Relaxed structures: Pnma Pt2Ge3(100) on F-43m YNiSb(110)

4 cells of Pt2Ge3(100) on 3 of YNiSb(110), with [001] along [001]; the film is strained by +1.7% and −2.5% in the plane and +0.6% along its normal. The learned potential PET-MAD placed the film on the substrate, for up to three pairs of terminations. DFT then relaxed up to 6 Å on each side of the interface, with the rest of the substrate held and the rest of the film rigid, and the same atoms of each slab alone.

The interface (48 Ge, 30 Ni, 32 Pt, 30 Sb and 30 Y atoms), relaxed in r2SCAN+rVV10:
170
Lattice="0 6.312 0 -13.3898 0 0 0 0 50.4" pbc="T T F"
Sb -11.158 0.065 6.607
Sb -6.695 0.065 6.607
Sb -2.231 0.065 6.607
Y -11.161 3.201 6.668
Y -6.698 3.201 6.668
Y -2.234 3.201 6.668
Ni -8.93 1.512 6.859
Ni -4.467 1.512 6.859
Ni -0.003 1.512 6.859
Sb -8.929 3.168 8.894
Sb -4.465 3.168 8.894
Sb -0.002 3.168 8.894
Ni -11.158 4.711 8.91
Ni -6.695 4.711 8.91
Ni -2.232 4.711 8.91
Y -8.926 6.306 8.917
Y -4.463 6.306 8.917
Y 0 6.306 8.917
Sb -11.158 0 11.143
Sb -6.695 0 11.143
Sb -2.232 0 11.143
Ni -8.927 1.578 11.143
Ni -4.463 1.578 11.143
Ni 0 1.578 11.143
Y -11.158 3.156 11.143
Y -6.695 3.156 11.143
Y -2.232 3.156 11.143
Y -8.927 0 13.375
Y -4.463 0 13.375
Y 0 0 13.375
Sb -8.927 3.156 13.375
Sb -4.463 3.156 13.375
Sb 0 3.156 13.375
Ni -11.158 4.734 13.375
Ni -6.695 4.734 13.375
Ni -2.232 4.734 13.375
Sb -11.158 0 15.606
Sb -6.695 0 15.606
Sb -2.232 0 15.606
Ni -8.927 1.578 15.606
Ni -4.463 1.578 15.606
Ni 0 1.578 15.606
Y -11.158 3.156 15.606
Y -6.695 3.156 15.606
Y -2.232 3.156 15.606
Y -8.927 0 17.838
Y -4.463 0 17.838
Y 0 0 17.838
Sb -8.927 3.156 17.838
Sb -4.463 3.156 17.838
Sb 0 3.156 17.838
Ni -11.158 4.734 17.838
Ni -6.695 4.734 17.838
Ni -2.232 4.734 17.838
Sb -11.158 0 20.07
Sb -6.695 0 20.07
Sb -2.232 0 20.07
Ni -8.927 1.578 20.07
Ni -4.463 1.578 20.07
Ni 0 1.578 20.07
Y -11.158 3.156 20.07
Y -6.695 3.156 20.07
Y -2.232 3.156 20.07
Sb -8.927 3.142 22.254
Sb -4.464 3.142 22.254
Sb -0.001 3.134 22.281
Ni -11.155 4.736 22.297
Ni -6.696 4.742 22.277
Ni -2.237 4.736 22.298
Y -8.929 6.301 22.319
Y -4.461 6.301 22.319
Y -0.001 6.292 22.345
Y -6.697 3.104 24.41
Ni -8.902 1.539 24.539
Ni -4.491 1.539 24.54
Ni -0.001 1.543 24.546
Y -11.119 3.109 24.456
Y -2.273 3.109 24.456
Sb -11.11 6.304 24.647
Sb -6.697 6.294 24.588
Sb -2.282 6.304 24.649
Sb -0.001 3.454 26.388
Sb -8.823 3.365 26.489
Sb -4.572 3.365 26.489
Ni -6.698 4.804 26.748
Ni -11.041 4.734 26.769
Ni -2.353 4.732 26.77
Y -13.388 0.188 26.976
Y -8.784 0.267 27.087
Y -4.612 0.268 27.087
Pt -6.699 2.596 28.235
Pt -10.528 2.557 28.337
Pt -2.872 2.556 28.338
Pt -0.006 2.445 28.73
Ge -10.431 4.986 29.053
Ge -2.969 4.986 29.054
Ge -6.7 5.078 29.122
Ge -0.006 4.907 29.572
Ge -8.51 1.833 29.759
Ge -4.89 1.833 29.76
Ge -11.73 1.585 30.194
Ge -1.67 1.584 30.195
Pt -8.554 5.765 30.67
Pt -4.847 5.764 30.672
Pt -11.555 5.63 31.094
Pt -1.846 5.629 31.095
Ge -8.393 3.395 31.759
Ge -5.009 3.394 31.759
Ge -11.681 3.276 31.967
Ge -1.72 3.276 31.967
Ge -6.701 0.298 32.309
Ge -9.936 0.343 32.633
Ge -3.466 0.343 32.633
Ge -0.006 0.255 32.568
Pt -6.701 2.59 33.488
Pt -9.955 2.603 33.646
Pt -3.447 2.603 33.646
Pt -0.006 2.559 33.658
Pt -11.722 5.065 33.849
Pt -8.375 5.065 33.849
Pt -5.027 5.065 33.849
Pt -1.68 5.065 33.849
Ge -11.722 1.032 34.894
Ge -8.374 1.032 34.894
Ge -5.027 1.032 34.894
Ge -1.679 1.032 34.894
Ge -10.048 4.348 35.6
Ge -6.701 4.348 35.6
Ge -3.354 4.348 35.6
Ge -0.006 4.348 35.6
Pt -10.048 1.973 36.545
Pt -6.701 1.973 36.545
Pt -3.353 1.973 36.545
Pt -0.006 1.973 36.545
Ge -10.049 5.978 37.519
Ge -6.701 5.978 37.519
Ge -3.354 5.978 37.519
Ge -0.006 5.978 37.519
Ge -11.722 2.821 38.19
Ge -8.375 2.821 38.19
Ge -5.027 2.821 38.19
Ge -1.68 2.821 38.19
Pt -11.722 5.13 39.142
Pt -8.375 5.13 39.142
Pt -5.027 5.13 39.142
Pt -1.68 5.13 39.142
Ge -11.716 1.202 40.118
Ge -8.369 1.202 40.118
Ge -5.021 1.202 40.118
Ge -1.674 1.202 40.118
Ge -10.045 4.206 40.855
Ge -6.697 4.206 40.855
Ge -3.35 4.206 40.855
Ge -0.002 4.206 40.855
Pt -10.043 1.946 41.9
Pt -6.695 1.946 41.9
Pt -3.348 1.946 41.9
Pt -0.001 1.946 41.9
Pt -11.717 5.778 42.016
Pt -8.37 5.778 42.016
Pt -5.023 5.778 42.016
Pt -1.675 5.778 42.016
Ge -11.718 3.426 43.179
Ge -8.37 3.426 43.179
Ge -5.023 3.426 43.179
Ge -1.675 3.426 43.179
Ge -10.044 0.204 43.795
Ge -6.696 0.204 43.795
Ge -3.349 0.204 43.795
Ge -0.001 0.204 43.795

The strained slab of Pnma Pt2Ge3(100) alone (48 Ge and 32 Pt atoms), relaxed in r2SCAN+rVV10:
80
Lattice="0 6.312 0 -13.3898 0 0 0 0 28.8" pbc="T T F"
Pt -10.052 2.534 6.76
Pt -3.36 2.534 6.76
Pt -6.706 2.592 6.862
Pt -0.011 2.593 6.861
Ge -10.053 4.842 7.317
Ge -3.359 4.843 7.316
Ge -6.706 4.849 7.611
Ge -0.011 4.849 7.611
Ge -11.704 1.583 8.191
Ge -8.402 1.583 8.192
Ge -5.009 1.583 8.192
Ge -1.708 1.583 8.191
Pt -11.577 5.613 9.176
Pt -8.53 5.613 9.177
Pt -4.882 5.613 9.177
Pt -1.836 5.613 9.176
Ge -11.713 3.238 10.094
Ge -8.395 3.238 10.095
Ge -5.018 3.238 10.095
Ge -1.7 3.238 10.094
Ge -6.706 0.212 10.744
Ge -0.012 0.212 10.744
Ge -10.054 0.274 10.907
Ge -3.359 0.274 10.907
Pt -10.054 2.549 11.888
Pt -6.706 2.522 11.856
Pt -3.359 2.549 11.888
Pt -0.011 2.522 11.856
Pt -11.728 5.006 12.087
Pt -8.38 5.006 12.087
Pt -5.033 5.006 12.087
Pt -1.686 5.006 12.087
Ge -11.727 0.973 13.133
Ge -8.38 0.973 13.133
Ge -5.032 0.973 13.133
Ge -1.685 0.973 13.133
Ge -10.054 4.288 13.838
Ge -6.707 4.288 13.838
Ge -3.359 4.288 13.838
Ge -0.012 4.288 13.838
Pt -10.054 1.914 14.784
Pt -6.706 1.914 14.784
Pt -3.359 1.914 14.784
Pt -0.011 1.914 14.784
Ge -10.054 5.918 15.758
Ge -6.707 5.918 15.758
Ge -3.359 5.918 15.758
Ge -0.012 5.918 15.758
Ge -11.728 2.762 16.429
Ge -8.38 2.762 16.429
Ge -5.033 2.762 16.429
Ge -1.685 2.762 16.429
Pt -11.728 5.07 17.381
Pt -8.381 5.07 17.381
Pt -5.033 5.07 17.381
Pt -1.686 5.07 17.381
Ge -11.722 1.143 18.357
Ge -8.374 1.143 18.357
Ge -5.027 1.143 18.357
Ge -1.68 1.143 18.357
Ge -10.05 4.147 19.094
Ge -6.703 4.147 19.094
Ge -3.356 4.147 19.094
Ge -0.008 4.147 19.094
Pt -10.048 1.887 20.139
Pt -6.701 1.887 20.139
Pt -3.353 1.887 20.139
Pt -0.006 1.887 20.139
Pt -11.723 5.719 20.255
Pt -8.376 5.719 20.255
Pt -5.028 5.719 20.255
Pt -1.681 5.719 20.255
Ge -11.723 3.367 21.417
Ge -8.376 3.367 21.417
Ge -5.028 3.367 21.417
Ge -1.681 3.367 21.417
Ge -10.049 0.144 22.034
Ge -6.702 0.144 22.034
Ge -3.355 0.144 22.034
Ge -0.007 0.144 22.034

The interface (48 Ge, 30 Ni, 32 Pt, 30 Sb and 30 Y atoms), relaxed in r2SCAN+rVV10:
170
Lattice="0 6.312 0 -13.3898 0 0 0 0 51.2" pbc="T T F"
Sb -11.158 0.065 6.893
Sb -6.695 0.065 6.893
Sb -2.231 0.065 6.893
Y -11.161 3.201 6.954
Y -6.698 3.201 6.954
Y -2.234 3.201 6.954
Ni -8.93 1.512 7.144
Ni -4.467 1.512 7.144
Ni -0.003 1.512 7.144
Sb -8.929 3.168 9.179
Sb -4.465 3.168 9.179
Sb -0.002 3.168 9.179
Ni -11.158 4.711 9.196
Ni -6.695 4.711 9.196
Ni -2.232 4.711 9.196
Y -8.926 6.306 9.202
Y -4.463 6.306 9.202
Y 0 6.306 9.202
Sb -11.158 0 11.428
Sb -6.695 0 11.428
Sb -2.232 0 11.428
Ni -8.927 1.578 11.428
Ni -4.463 1.578 11.428
Ni 0 1.578 11.428
Y -11.158 3.156 11.428
Y -6.695 3.156 11.428
Y -2.232 3.156 11.428
Y -8.927 0 13.66
Y -4.463 0 13.66
Y 0 0 13.66
Sb -8.927 3.156 13.66
Sb -4.463 3.156 13.66
Sb 0 3.156 13.66
Ni -11.158 4.734 13.66
Ni -6.695 4.734 13.66
Ni -2.232 4.734 13.66
Sb -11.158 0 15.892
Sb -6.695 0 15.892
Sb -2.232 0 15.892
Ni -8.927 1.578 15.892
Ni -4.463 1.578 15.892
Ni 0 1.578 15.892
Y -11.158 3.156 15.892
Y -6.695 3.156 15.892
Y -2.232 3.156 15.892
Y -8.927 0 18.123
Y -4.463 0 18.123
Y 0 0 18.123
Sb -8.927 3.156 18.123
Sb -4.463 3.156 18.123
Sb 0 3.156 18.123
Ni -11.158 4.734 18.123
Ni -6.695 4.734 18.123
Ni -2.232 4.734 18.123
Sb -11.158 0 20.355
Sb -6.695 0 20.355
Sb -2.232 0 20.355
Ni -8.927 1.578 20.355
Ni -4.463 1.578 20.355
Ni 0 1.578 20.355
Y -11.158 3.156 20.355
Y -6.695 3.156 20.355
Y -2.232 3.156 20.355
Sb -8.926 3.142 22.538
Sb -4.438 3.143 22.574
Sb -0.023 3.143 22.575
Ni -11.172 4.741 22.552
Ni -6.68 4.741 22.552
Ni -2.231 4.71 22.616
Y -8.926 6.294 22.569
Y -4.438 6.302 22.623
Y -0.023 6.302 22.624
Y -11.148 3.098 24.702
Y -6.701 3.096 24.701
Ni -8.925 1.532 24.804
Sb -11.132 6.277 24.817
Sb -6.719 6.275 24.815
Ni -4.46 1.546 24.855
Ni 0.001 1.546 24.856
Y -2.23 3.127 24.853
Sb -2.229 6.29 25.013
Sb -8.924 3.192 26.862
Sb -13.274 3.274 26.914
Sb -4.573 3.273 26.914
Ni -11.074 4.706 26.914
Ni -6.772 4.703 26.91
Y -8.923 0.045 27.174
Y -13.169 0.181 27.269
Y -4.68 0.178 27.265
Ni -2.229 4.707 27.257
Ge -10.835 5.023 29.144
Ge -7.009 5.016 29.137
Ge -0.926 4.84 29.265
Ge -3.531 4.854 29.27
Ge -2.225 1.708 29.637
Ge -8.919 1.95 29.612
Ge -12.403 1.965 29.694
Ge -5.439 1.965 29.693
Pt -8.916 5.832 30.583
Pt -12.467 5.845 30.795
Pt -5.394 5.843 30.801
Pt -10.59 3.271 30.92
Pt -7.25 3.272 30.921
Pt -3.779 3.26 31.107
Pt -0.673 3.26 31.109
Pt -2.218 5.856 31.135
Ge -10.621 0.969 31.943
Ge -7.224 0.975 31.954
Ge -3.879 1.091 32.186
Ge -0.572 1.098 32.2
Ge -12.242 4.014 32.738
Ge -8.922 4.024 32.711
Ge -5.596 4.014 32.74
Ge -2.228 4.047 32.952
Pt -8.924 0.075 33.65
Pt -12.232 0.083 33.712
Pt -5.603 0.084 33.713
Pt -2.228 0.1 33.846
Ge -12.268 2.39 34.703
Ge -8.921 2.39 34.703
Ge -5.573 2.39 34.703
Ge -2.226 2.39 34.703
Ge -10.594 5.547 35.373
Ge -7.247 5.547 35.373
Ge -3.9 5.547 35.373
Ge -0.552 5.547 35.373
Pt -10.594 3.239 36.347
Pt -7.247 3.239 36.347
Pt -3.899 3.239 36.347
Pt -0.552 3.239 36.347
Ge -10.595 0.865 37.293
Ge -7.247 0.865 37.293
Ge -3.9 0.865 37.293
Ge -0.552 0.865 37.293
Ge -12.268 4.18 37.998
Ge -8.921 4.18 37.998
Ge -5.573 4.18 37.998
Ge -2.226 4.18 37.998
Pt -12.268 0.146 39.045
Pt -8.921 0.146 39.045
Pt -5.573 0.146 39.045
Pt -2.226 0.146 39.045
Pt -10.595 2.628 39.27
Pt -7.247 2.628 39.27
Pt -3.9 2.628 39.27
Pt -0.552 2.628 39.27
Ge -10.591 4.923 40.299
Ge -7.244 4.923 40.299
Ge -3.896 4.923 40.299
Ge -0.549 4.923 40.299
Ge -12.267 1.906 41.017
Ge -8.92 1.906 41.017
Ge -5.573 1.906 41.017
Ge -2.225 1.906 41.017
Pt -12.266 5.842 41.976
Pt -8.919 5.842 41.976
Pt -5.572 5.842 41.976
Pt -2.224 5.842 41.976
Ge -12.266 3.537 42.92
Ge -8.919 3.537 42.92
Ge -5.571 3.537 42.92
Ge -2.224 3.537 42.92
Ge -10.593 0.275 43.696
Ge -7.245 0.275 43.696
Ge -3.898 0.275 43.696
Ge -0.55 0.275 43.696
Pt -10.592 2.581 44.309
Pt -7.245 2.581 44.309
Pt -3.898 2.581 44.309
Pt -0.55 2.581 44.309

The strained slab of Pnma Pt2Ge3(100) alone (48 Ge and 32 Pt atoms), relaxed in r2SCAN+rVV10:
80
Lattice="0 6.312 0 -13.3898 0 0 0 0 28.8" pbc="T T F"
Ge -10.593 5.008 6.765
Ge -7.245 5.008 6.765
Ge -3.898 5.008 6.765
Ge -0.55 5.008 6.765
Ge -12.266 1.762 7.517
Ge -8.919 1.762 7.517
Ge -5.572 1.762 7.517
Ge -2.224 1.762 7.517
Pt -12.267 5.669 8.554
Pt -8.919 5.669 8.554
Pt -5.572 5.669 8.554
Pt -2.224 5.669 8.554
Pt -10.593 3.244 8.709
Pt -7.245 3.244 8.709
Pt -3.898 3.244 8.709
Pt -0.55 3.244 8.709
Ge -10.593 0.942 9.762
Ge -7.245 0.942 9.762
Ge -3.898 0.942 9.762
Ge -0.551 0.942 9.762
Ge -12.267 3.996 10.499
Ge -8.919 3.996 10.499
Ge -5.572 3.996 10.499
Ge -2.224 3.996 10.499
Pt -12.267 0.041 11.454
Pt -8.919 0.041 11.454
Pt -5.572 0.041 11.454
Pt -2.225 0.041 11.454
Ge -12.267 2.333 12.4
Ge -8.92 2.333 12.4
Ge -5.572 2.333 12.4
Ge -2.225 2.333 12.4
Ge -10.594 5.49 13.07
Ge -7.246 5.49 13.07
Ge -3.899 5.49 13.07
Ge -0.551 5.49 13.07
Pt -10.593 3.182 14.044
Pt -7.246 3.182 14.044
Pt -3.899 3.182 14.044
Pt -0.551 3.182 14.044
Ge -10.594 0.808 14.989
Ge -7.246 0.808 14.989
Ge -3.899 0.808 14.989
Ge -0.551 0.808 14.989
Ge -12.267 4.123 15.695
Ge -8.92 4.123 15.695
Ge -5.573 4.123 15.695
Ge -2.225 4.123 15.695
Pt -12.267 0.089 16.741
Pt -8.92 0.089 16.741
Pt -5.572 0.089 16.741
Pt -2.225 0.089 16.741
Pt -10.594 2.571 16.966
Pt -7.246 2.571 16.966
Pt -3.899 2.571 16.966
Pt -0.552 2.571 16.966
Ge -10.59 4.867 17.996
Ge -7.243 4.867 17.996
Ge -3.896 4.867 17.996
Ge -0.548 4.867 17.996
Ge -12.267 1.849 18.714
Ge -8.919 1.849 18.714
Ge -5.572 1.849 18.714
Ge -2.224 1.849 18.714
Pt -12.265 5.785 19.673
Pt -8.918 5.785 19.673
Pt -5.571 5.785 19.673
Pt -2.223 5.785 19.673
Ge -12.265 3.48 20.617
Ge -8.918 3.48 20.617
Ge -5.57 3.48 20.617
Ge -2.223 3.48 20.617
Ge -10.592 0.218 21.393
Ge -7.244 0.218 21.393
Ge -3.897 0.218 21.393
Ge -0.549 0.218 21.393
Pt -10.592 2.524 22.006
Pt -7.244 2.524 22.006
Pt -3.897 2.524 22.006
Pt -0.549 2.524 22.006
